Relaxed surfaces of Sc3Rh2Au2 (I4/mmm)

Miller indices refer to the conventional cell with roughly a = 3.3 Å, c = 22.4 Å. A slab's termination, or an adsorbate's site, needn't be the most stable one. Unless it was free, the lattice is the bulk crystal's, which may come from another functional.

A (001) slab (2 Au, 2 Rh and 3 Sc atoms), relaxed in r2SCAN:
7
Lattice="3.3386 0 0 0 3.3386 0 0 0 24.1187" pbc="T T F"
Au 0 0 7.274
Sc 1.669 1.669 8.881
Rh 0 0 10.47
Sc 1.669 1.669 12.059
Rh 0 0 13.649
Sc 1.669 1.669 15.238
Au 0 0 16.845

A (107) slab (10 Au, 10 Rh and 15 Sc atoms), relaxed in r2SCAN:
35
Lattice="3.3386 0 0 -1.6693 15.9951 0 0 0 24.124" pbc="T T F"
Au 0 10.3 7.03
Au 1.669 12.966 7.223
Sc 1.669 7.967 7.302
Sc 0 15.428 7.535
Sc 1.669 3.625 7.682
Rh 0 5.83 7.875
Rh 0 1.447 7.966
Au 1.669 10.586 9.418
Sc 0 12.901 9.517
Au 0 8.19 9.563
Rh 1.669 15.089 9.826
Sc 1.669 5.871 9.934
Sc 1.669 1.387 10.058
Rh 0 3.604 10.091
Sc 0 10.369 11.722
Rh 1.669 12.632 11.766
Au 1.669 8.113 11.925
Sc 0 14.917 12.062
Au 0 5.727 12.199
Rh 0 1.207 12.358
Sc 1.669 3.471 12.402
Rh 1.669 10.235 14.033
Sc 0 12.452 14.066
Sc 0 7.968 14.19
Rh 1.669 14.745 14.298
Sc 1.669 0.939 14.607
Au 1.669 5.649 14.561
Au 0 3.254 14.706
Rh 1.669 8.009 16.249
Rh 1.669 12.393 16.158
Sc 0 10.214 16.442
Sc 0 14.406 16.589
Sc 0 5.872 16.822
Au 0 0.873 16.901
Au 1.669 3.539 17.094
